Relaxed point defects in Ba5Nb2O10 (Cmc21)

Each is one defect in a periodic cell, named by the atoms that it adds and removes. Nearby atoms may have rearranged, and its site needn't be the most stable one. Unless it was free, the lattice is the bulk crystal's, which may come from another functional.

One interstitial Zn atom (Ba30Nb12O60Zn, charge +2), relaxed in r2SCAN:
103
Lattice="-9.0668 -5.3011 0 9.0668 -5.3011 0 0 0 18.1957" pbc="T T T"
O 5.782 -5.401 0.047
O 4.424 -2.869 0.181
O -1.69 -8.402 0.427
O 1.512 -7.992 0.401
O -4.713 -3.164 0.453
O -1.427 -2.658 0.608
O 1.206 -3.633 1.136
Ba -0.431 -6.787 1.949
Ba 5.514 -6.97 2.046
Ba -5.926 -6.86 1.988
O -3.153 -6.242 2.364
O 3.458 -5.434 2.526
O -8.334 -5.345 2.541
Ba 2.635 -8.852 2.848
Zn 1.848 -4.495 2.836
Ba 5.938 -3.537 2.829
Ba -0.283 -2.32 2.954
O 0.563 -5.502 4.108
O 6.718 -5.86 4.231
O 2.01 -2.942 4.181
O -1.142 -7.866 4.418
O -5.817 -5.609 4.46
O -4.284 -2.677 4.557
Ba -3.062 -5.392 4.832
O 4.703 -2.841 4.928
O 1.678 -7.993 4.992
O -1.476 -3.18 4.997
Ba 0.11 -10.317 5.157
Ba 3.264 -5.415 5.239
Nb 0.151 -6.889 5.43
Nb -2.799 -1.92 5.538
Nb 3.109 -1.902 5.476
O -1.19 -6.15 6.723
O 1.707 -1.174 6.754
O 4.938 -6.261 6.873
O -4.681 -6.299 6.976
O 1.403 -6.134 7.024
O -1.527 -1.035 6.989
O -0.014 -8.51 7.063
Ba -5.828 -3.538 7.057
O 3.059 -3.367 7.112
Ba -2.922 -8.727 7.16
Ba 0.054 -3.504 7.206
O -3.042 -3.323 7.205
Nb -5.995 -7.059 8.434
Nb 0.101 -7.002 8.417
Nb 6.118 -7.005 8.487
Ba -8.988 -5.257 9.109
Ba -2.94 -5.275 9.099
O -6.137 -5.275 9.182
Ba 3.084 -5.257 9.185
O -1.484 -7.656 9.306
O -0.097 -5.282 9.314
O 6.033 -5.235 9.275
O 1.553 -2.404 9.421
O -4.603 -7.749 9.527
O 1.48 -7.714 9.493
O 4.586 -7.639 9.459
O -1.515 -2.393 9.538
Ba -2.797 -8.904 11.18
Ba -5.887 -3.705 11.17
Ba 0.084 -3.685 11.271
O -0.24 -9.81 11.517
O -3.245 -4.577 11.55
O 2.52 -4.617 11.577
Ba 0.09 -7.173 11.879
Ba 3 -1.985 11.894
Ba -2.933 -1.941 11.918
O -6.207 -5.11 13.531
O 5.897 -5.088 13.47
O -1.588 -7.925 13.722
O 4.422 -7.911 13.719
O 1.638 -7.76 13.741
O -4.376 -7.742 13.665
O -0.163 -5.072 13.756
O 1.424 -2.595 13.904
O -1.336 -2.385 13.884
Ba -0.029 -10.553 13.958
Ba -3.033 -5.295 13.999
Ba 2.94 -5.32 14.001
Nb 2.997 -8.841 14.604
Nb 5.997 -3.532 14.564
Nb -0.029 -3.486 14.805
O 4.573 -4.255 15.913
O 1.503 -9.454 15.996
Ba -0.08 -7.111 15.982
Ba 5.959 -7.058 16.009
Ba -6.036 -7.043 15.959
O -4.835 -4.41 15.996
O 7.27 -4.414 15.991
O -2.994 -7.323 16.169
O 3.09 -7.315 16.214
O 1.216 -4.418 16.231
O -1.524 -3.964 16.167
O 0.251 -2.056 16.545
Nb 2.843 -8.864 17.539
Nb 5.943 -3.617 17.493
Nb -0.139 -3.623 17.776
Ba 3.005 -5.322 18
Ba -0.072 -10.526 18.144
O -0.572 -5.451 18.083
Ba -3.222 -5.359 18.062
O -6.373 -5.388 18.177

One interstitial Zn atom (Ba30Nb12O60Zn), relaxed in r2SCAN:
103
Lattice="-9.0668 -5.3011 0 9.0668 -5.3011 0 0 0 18.1957" pbc="T T T"
O 5.905 -5.411 0.08
O 0.007 -5.347 0.097
O 1.472 -2.858 0.235
O 1.568 -8.187 0.441
O -1.442 -2.837 0.444
O 4.624 -2.823 0.423
O -1.542 -8.358 0.463
O -4.567 -3.162 0.481
Ba 5.892 -6.967 2.072
Ba -0.16 -6.854 2.097
Ba -6.161 -6.832 2.084
O 3.436 -6.297 2.344
O -2.704 -6.003 2.471
Zn 2.748 -4.605 2.507
O 0.419 -0.588 2.495
Ba -0.039 -3.198 2.85
Ba 2.873 -8.724 2.895
Ba -3.11 -8.602 2.866
O 6.24 -5.524 4.429
O -5.803 -5.489 4.51
O 0.197 -5.486 4.493
O -1.376 -7.977 4.669
O -4.432 -2.673 4.698
O -1.617 -2.863 4.791
O 1.528 -2.549 4.827
O 1.442 -8.116 4.863
Ba -2.996 -5.255 4.947
O 4.427 -2.852 4.854
Ba 0.026 -10.539 4.992
Ba 3.036 -5.27 5.321
Nb -6.014 -7.029 5.604
Nb 0.01 -7.03 5.581
Nb -2.986 -1.751 5.551
O -1.278 -6.189 6.945
O 4.801 -6.17 6.964
O -7.272 -6.12 7.014
O -1.59 -1.043 6.99
Ba -2.969 -8.725 7.103
O -4.609 -6.335 7.051
O 1.42 -6.333 7.057
Ba -5.987 -3.512 7.075
Ba -0.001 -3.447 7.068
O -0.096 -8.575 7.207
O -3.099 -3.278 7.184
O 2.924 -3.293 7.219
Nb -6.002 -7 8.532
Nb 0.048 -7.016 8.527
Nb 6.085 -7.003 8.497
Ba 0.025 -10.556 9.139
Ba -2.983 -5.242 9.126
Ba 3.058 -5.238 9.166
O -5.922 -5.24 9.34
O 0.078 -5.224 9.271
O 6.149 -5.222 9.269
O -1.498 -7.556 9.534
O 4.556 -7.559 9.512
O -1.57 -2.465 9.532
O 1.534 -2.257 9.547
O -4.598 -7.798 9.554
O 1.434 -7.781 9.583
Ba 0.128 -3.663 11.22
Ba 6.192 -3.667 11.24
Ba -5.874 -3.641 11.249
O -0.365 -9.894 11.591
O -3.331 -4.552 11.58
O 2.712 -4.575 11.581
Ba 0.063 -7.256 11.939
Ba -2.954 -1.923 11.911
Ba 3.088 -1.93 11.921
O -0.156 -5.116 13.547
O -6.2 -5.101 13.557
O 5.907 -5.114 13.591
O 4.385 -7.868 13.738
O 1.34 -2.566 13.704
O -1.637 -7.883 13.77
O -4.426 -7.782 13.818
O 1.61 -7.761 13.848
O -1.452 -2.534 13.799
Ba -3.034 -5.316 14.015
Ba 3.013 -5.332 13.976
Ba -0.027 -0.034 14.03
Nb -0.026 -3.552 14.627
Nb -6.068 -3.554 14.658
Nb 6.019 -3.54 14.665
O 1.587 -9.529 16.043
O -4.743 -4.38 15.996
O 1.313 -4.364 15.959
O 7.332 -4.393 16.029
O 4.608 -4.235 16.048
Ba -3.015 -1.819 16.035
Ba -0.046 -7.128 16.056
O -1.405 -4.283 16.065
Ba 2.967 -1.813 16.064
O -0.016 -2.008 16.19
O -2.934 -7.328 16.269
O 3.117 -7.331 16.268
Nb -6.077 -3.601 17.602
Nb -0.054 -3.552 17.562
Nb 6.028 -3.595 17.605
Ba 2.984 -5.312 17.867
O -6.168 -5.432 18.188
Ba -3.045 -5.349 18.168
Ba -0.002 -0.034 18.178

One interstitial Zn atom (Ba30Nb12O60Zn, charge +1, atomic moments summing to 0.6 μB), loosely relaxed in r2SCAN:
103
Lattice="-9.0668 -5.3011 0 9.0668 -5.3011 0 0 0 18.1957" pbc="T T T"
O 5.935 -5.487 0.016
Ba -0.048 -0.033 0.014
O 1.54 -8.199 0.386
O -4.637 -3.139 0.429
O -1.611 -8.422 0.506
O 4.533 -3.001 0.456
O -1.35 -2.86 0.556
O 1.503 -3.478 0.747
Ba 5.776 -6.966 2.038
Ba -0.244 -6.834 2.065
Ba -6.037 -6.727 2.142
Zn 2.492 -4.416 2.242
O 3.261 -6.075 2.31
O -2.885 -6.054 2.444
O 0.591 -0.465 2.514
Ba -3.129 -8.658 2.879
Ba 2.798 -8.664 2.886
Ba -0.125 -2.989 3.001
O 6.365 -5.572 4.356
O 0.217 -5.447 4.384
O -1.354 -7.921 4.614
O 4.635 -7.887 4.599
O -5.843 -5.423 4.55
O 4.397 -2.805 4.81
O 1.548 -2.551 4.843
O 1.454 -8.032 4.862
Ba -3.043 -5.248 4.933
O -1.664 -2.95 4.929
Ba 0.043 -10.442 5.042
Ba 3.016 -5.219 5.191
Nb 0.002 -6.94 5.544
Nb -6.015 -6.99 5.629
Nb 6.063 -7.026 5.551
O -1.277 -6.139 6.906
O 4.795 -6.122 6.913
O -4.603 -6.33 7.047
O 1.4 -6.247 7.02
O -7.281 -6.094 7.028
O -1.598 -1.018 6.978
Ba 3.062 -8.765 7.066
Ba -2.975 -8.686 7.105
Ba 0.014 -3.407 7.113
O -0.086 -8.529 7.16
O 2.937 -3.25 7.216
O -3.202 -3.229 7.205
Nb -6.003 -6.981 8.55
Nb 0.056 -6.99 8.496
Nb 6.088 -6.968 8.497
Ba 0.028 -10.517 9.12
Ba -2.964 -5.22 9.112
Ba 3.05 -5.214 9.151
O 6.158 -5.171 9.227
O -5.889 -5.212 9.326
O 0.055 -5.214 9.282
O 1.452 -7.756 9.539
O -1.491 -7.558 9.485
O -1.559 -2.431 9.507
O -4.605 -7.781 9.576
O 4.578 -7.473 9.57
O 1.536 -2.236 9.563
Ba 0.121 -3.671 11.247
Ba 6.219 -3.655 11.22
Ba -5.858 -3.62 11.223
O -0.32 -9.853 11.579
O 2.609 -4.598 11.589
O -3.194 -4.54 11.591
Ba 0.067 -7.223 11.915
Ba -2.87 -1.95 11.924
Ba 3.08 -1.965 11.932
O -6.143 -5.145 13.533
O -0.119 -5.107 13.638
O 5.936 -5.127 13.552
O 4.445 -7.907 13.726
O -1.611 -7.884 13.785
O -4.383 -7.802 13.797
O 1.653 -7.825 13.768
O 1.421 -2.588 13.836
O -1.344 -2.452 13.907
Ba 3.014 -5.356 13.959
Ba -2.992 -5.343 14.005
Ba 0.013 -0.023 13.999
Nb -6.022 -3.581 14.612
Nb 0.024 -3.559 14.724
Nb 6.048 -3.583 14.65
O 1.594 -9.58 16.008
Ba -0.037 -7.207 16.03
O -4.745 -4.45 15.986
O 7.359 -4.394 16.028
O 4.627 -4.297 16.009
Ba -3.012 -1.859 16.011
Ba 3.049 -1.808 15.995
O 1.314 -4.464 16.074
O -1.421 -4.16 16.124
O 3.113 -7.414 16.195
O -2.99 -7.369 16.299
O 0.225 -2.101 16.44
Nb -6.134 -3.683 17.553
Nb 5.988 -3.632 17.605
Nb -0.021 -3.682 17.68
Ba 3.091 -5.484 17.792
Ba -3.075 -5.362 18.141
O -6.211 -5.493 18.183
O -0.287 -5.524 18.156

One interstitial Zn atom (Ba30Nb12O60Zn, charge +2), relaxed in HSE06:
103
Lattice="-9.0668 -5.3011 0 9.0668 -5.3011 0 0 0 18.1957" pbc="T T T"
O 4.441 -2.907 0.191
O -1.699 -8.469 0.427
O 1.516 -8.033 0.396
O -4.734 -3.203 0.475
O -1.416 -2.687 0.625
O 1.196 -3.659 1.124
Ba -0.461 -6.807 1.937
Ba 5.508 -6.96 2.022
Ba -5.94 -6.874 1.963
O -3.122 -6.283 2.351
O -8.298 -5.4 2.54
O 3.484 -5.434 2.525
Zn 1.869 -4.519 2.832
Ba 5.93 -3.541 2.844
Ba 2.621 -8.878 2.863
Ba -0.278 -2.349 2.971
O 0.603 -5.567 4.1
O 6.749 -5.912 4.216
O 2.026 -2.951 4.192
O -1.118 -7.882 4.43
O -5.759 -5.659 4.427
O -4.255 -2.695 4.567
Ba -3.04 -5.405 4.814
O 1.67 -8.055 5.02
O -1.473 -3.211 5.016
O 4.703 -2.892 4.956
Ba 0.101 -10.324 5.18
Ba 3.281 -5.4 5.26
Nb 0.172 -6.917 5.434
Nb -2.779 -1.939 5.536
Nb 3.132 -1.908 5.473
O -1.15 -6.147 6.708
O 1.739 -1.165 6.726
O 4.981 -6.25 6.846
O -4.664 -6.327 6.965
O 1.433 -6.179 7.023
O -1.497 -1.081 6.983
O -0.031 -8.505 7.096
Ba -5.8 -3.511 7.054
O 3.046 -3.35 7.141
Ba -2.914 -8.68 7.177
Ba 0.072 -3.487 7.195
O -3.052 -3.302 7.238
Nb -5.99 -7.036 8.433
Nb 0.109 -6.986 8.42
Nb 6.131 -6.975 8.484
Ba 0.085 -10.548 9.128
Ba -2.924 -5.252 9.112
O -6.124 -5.237 9.124
Ba 3.085 -5.239 9.203
O 6.065 -5.188 9.209
O -1.478 -7.587 9.326
O -0.071 -5.246 9.272
O 1.557 -2.336 9.428
O 1.461 -7.677 9.524
O 4.599 -7.555 9.473
O -4.622 -7.698 9.552
O -1.534 -2.341 9.574
Ba -5.844 -3.71 11.139
Ba -2.785 -8.909 11.153
Ba 0.096 -3.686 11.244
O -0.276 -9.792 11.523
O -3.276 -4.55 11.551
O 2.504 -4.581 11.585
Ba 0.093 -7.195 11.901
Ba 3.002 -1.999 11.925
Ba -2.919 -1.949 11.949
O 5.82 -5.03 13.428
O -6.266 -5.052 13.496
O -1.628 -7.913 13.716
O 4.385 -7.899 13.712
O -4.39 -7.68 13.719
O -0.214 -5.019 13.732
O 1.617 -7.71 13.798
O 1.408 -2.592 13.931
O -1.335 -2.339 13.934
Ba -0.036 -10.542 13.953
Ba -3.048 -5.291 13.985
Ba 2.925 -5.313 13.996
Nb 2.973 -8.826 14.599
Nb 5.972 -3.521 14.558
Nb -0.043 -3.48 14.814
O 4.554 -4.233 15.899
O 1.498 -9.435 15.994
Ba -6.042 -7.053 15.961
Ba -0.1 -7.11 15.978
Ba 5.942 -7.059 15.991
O -4.866 -4.42 15.962
O 7.23 -4.426 15.953
O -2.982 -7.345 16.196
O 3.116 -7.336 16.239
O 1.171 -4.456 16.21
O -1.531 -3.939 16.176
O 0.279 -2.088 16.586
Nb 2.846 -8.877 17.538
Nb 5.938 -3.641 17.487
Nb -0.158 -3.639 17.781
Ba 2.994 -5.313 17.974
Ba -0.057 -10.544 18.142
O -0.6 -5.46 18.083
O -6.366 -5.4 18.148
Ba -3.239 -5.378 18.052
O 5.758 -5.433 18.183

One interstitial Zn atom (Ba30Nb12O60Zn, charge +1, atomic moments summing to 0.6 μB), loosely relaxed in HSE06:
103
Lattice="-9.0668 -5.3011 0 9.0668 -5.3011 0 0 0 18.1957" pbc="T T T"
O 4.511 -2.823 0.213
O -1.646 -8.474 0.421
O 1.286 -2.931 0.447
O 1.553 -8.009 0.48
O -1.542 -2.667 0.475
O -4.723 -3.281 0.586
Ba -5.976 -6.916 1.953
Ba 5.476 -6.912 2.01
Ba -0.449 -6.777 1.994
O -3.017 -6.257 2.375
O -8.297 -5.456 2.556
O 3.589 -5.241 2.597
Ba -0.273 -2.432 2.814
Ba 2.633 -8.942 2.895
Zn 1.827 -4.626 2.93
Ba 5.941 -3.537 2.853
O 6.768 -5.943 4.19
O 0.668 -5.672 4.312
O 1.941 -2.922 4.319
O -5.706 -5.689 4.442
O -1.159 -7.94 4.514
O -4.298 -2.654 4.574
Ba -3.009 -5.455 4.856
O -1.485 -3.259 4.919
O 4.69 -2.929 4.975
O 1.63 -8.233 5.065
Ba 0.101 -10.432 5.168
Ba 3.301 -5.416 5.317
Nb 0.181 -7.053 5.531
Nb -2.76 -1.976 5.495
Nb 3.136 -1.932 5.493
O -1.112 -6.185 6.799
O 5.093 -6.164 6.835
O 1.817 -1.085 6.79
O -4.604 -6.397 7.018
O -1.428 -1.232 6.954
O 1.507 -6.357 7.091
Ba -5.844 -3.577 7.089
Ba 0.104 -3.541 7.128
O 2.987 -3.377 7.147
Ba -2.908 -8.689 7.206
O -0.072 -8.589 7.187
O -3.121 -3.331 7.178
Nb -5.972 -7.052 8.449
Nb 6.133 -7.013 8.447
Nb 0.112 -7.03 8.491
Ba -2.919 -5.236 9.119
Ba -8.991 -5.292 9.153
O -6.025 -5.283 9.217
Ba 3.072 -5.24 9.21
O 6.226 -5.249 9.229
O 0.047 -5.266 9.279
O -1.494 -7.546 9.415
O 4.571 -7.533 9.426
O 1.548 -2.322 9.427
O -4.63 -7.829 9.532
O -1.584 -2.495 9.527
O 1.431 -7.772 9.603
Ba -2.795 -8.946 11.182
Ba -5.851 -3.7 11.19
Ba 0.128 -3.66 11.217
O -0.322 -9.85 11.55
O -3.389 -4.548 11.536
O 2.592 -4.553 11.577
Ba 3.039 -1.957 11.914
Ba -2.986 -1.922 11.903
Ba 0.089 -7.227 11.951
O -6.316 -5.016 13.55
O 5.775 -5.017 13.471
O -0.256 -5.037 13.589
O -1.643 -7.923 13.724
O 4.366 -7.892 13.741
O -4.415 -7.639 13.758
O 1.365 -2.584 13.776
O -1.389 -2.37 13.754
O 1.612 -7.642 13.88
Ba -3.086 -5.262 13.989
Ba 2.938 -5.278 13.995
Ba 9.001 -5.27 14
Nb 5.945 -3.489 14.585
Nb 2.952 -8.801 14.659
Nb -0.086 -3.478 14.66
O 4.515 -4.149 15.928
Ba -0.112 -7.04 15.997
Ba 5.976 -7.035 15.979
O -4.879 -4.391 16.003
O 7.19 -4.443 15.962
O 1.172 -4.339 16.036
O -1.558 -4.059 16.01
Ba 2.931 -1.77 16.013
O 1.48 -9.369 16.052
O -2.925 -7.325 16.209
O 3.152 -7.289 16.329
O 0.006 -1.959 16.253
Nb 5.96 -3.628 17.506
Nb 2.875 -8.834 17.601
Nb -0.198 -3.484 17.604
Ba 2.879 -5.164 18.004
Ba -0.004 -10.558 18.131
Ba -3.171 -5.353 18.077
O -6.372 -5.376 18.155
O 5.683 -5.402 18.181
O -0.373 -5.309 18.151

One interstitial Zn atom (Ba30Nb12O60Zn), loosely relaxed in HSE06:
103
Lattice="-9.0668 -5.3011 0 9.0668 -5.3011 0 0 0 18.1957" pbc="T T T"
O 5.885 -5.452 0.011
O -0.009 -5.391 0.03
O 1.454 -2.921 0.241
O 4.642 -2.878 0.445
O -1.555 -8.443 0.473
O 1.585 -8.24 0.461
O -4.573 -3.22 0.463
O -1.435 -2.905 0.467
Ba 5.88 -6.972 2.02
Ba -6.178 -6.838 2.045
Ba -0.181 -6.86 2.055
O 3.461 -6.32 2.339
O -2.674 -6.044 2.462
Zn 2.734 -4.636 2.501
O 0.452 -0.613 2.483
Ba 2.89 -8.722 2.923
Ba -3.111 -8.598 2.895
Ba -0.035 -3.17 2.88
O 6.31 -5.601 4.383
O -5.741 -5.556 4.47
O 0.268 -5.567 4.458
O -1.322 -8.014 4.664
O -4.376 -2.716 4.7
O -1.594 -2.928 4.843
O 1.564 -2.564 4.847
O 1.463 -8.188 4.91
Ba -2.975 -5.264 4.938
O 4.436 -2.908 4.896
Ba 0.047 -10.554 4.987
Ba 3.047 -5.252 5.334
Nb -2.952 -1.775 5.547
Nb 0.046 -7.061 5.582
Nb -5.982 -7.042 5.608
O -1.23 -6.189 6.913
O 4.85 -6.161 6.927
O -4.577 -6.381 7.046
O -7.214 -6.1 6.996
O -1.562 -1.082 6.98
Ba -2.941 -8.696 7.102
O 1.449 -6.372 7.056
Ba -5.97 -3.501 7.073
Ba 0.012 -3.417 7.074
O -3.112 -3.254 7.232
O -0.102 -8.555 7.251
O 2.911 -3.268 7.263
Nb -5.988 -6.969 8.541
Nb 0.061 -6.987 8.533
Nb 6.1 -6.97 8.498
Ba 0.031 -10.536 9.149
Ba -2.977 -5.226 9.142
O 0.108 -5.18 9.216
Ba 3.059 -5.22 9.192
O 6.191 -5.17 9.201
O -5.869 -5.192 9.285
O 4.583 -7.46 9.549
O -4.615 -7.745 9.596
O 1.421 -7.723 9.619
O -1.475 -7.476 9.561
O -1.583 -2.405 9.567
O 1.557 -2.165 9.582
Ba 0.152 -3.657 11.198
Ba 6.213 -3.665 11.211
Ba -5.852 -3.637 11.225
O -0.395 -9.865 11.597
O -3.357 -4.525 11.589
O 2.667 -4.544 11.592
Ba -2.954 -1.935 11.945
Ba 0.055 -7.271 11.976
Ba 3.087 -1.932 11.96
O -0.224 -5.052 13.514
O -6.284 -5.035 13.521
O 5.823 -5.042 13.546
O 4.327 -7.847 13.728
O 1.287 -2.539 13.702
O -1.696 -7.857 13.768
O -4.458 -7.712 13.889
O 1.579 -7.699 13.91
O -1.478 -2.468 13.865
Ba -3.051 -5.313 14.008
Ba 2.992 -5.331 13.966
Ba -0.052 -0.03 14.023
Nb -0.06 -3.532 14.627
Nb 2.962 -8.835 14.655
Nb 5.979 -3.522 14.663
O 1.278 -4.359 15.926
O 1.564 -9.508 16.039
O -4.789 -4.388 15.954
O 7.286 -4.398 15.988
O 4.578 -4.205 16.04
Ba -3.046 -1.849 16.034
Ba -0.076 -7.153 16.051
O -1.429 -4.26 16.052
Ba 2.936 -1.826 16.056
O -0.014 -2.027 16.223
O -2.926 -7.35 16.307
O 3.12 -7.352 16.295
Nb -6.088 -3.628 17.596
Nb -0.065 -3.58 17.56
Nb 6.02 -3.624 17.601
Ba 2.973 -5.317 17.842
O -6.179 -5.461 18.143
Ba -3.051 -5.375 18.171
Ba 0.007 -0.053 18.18
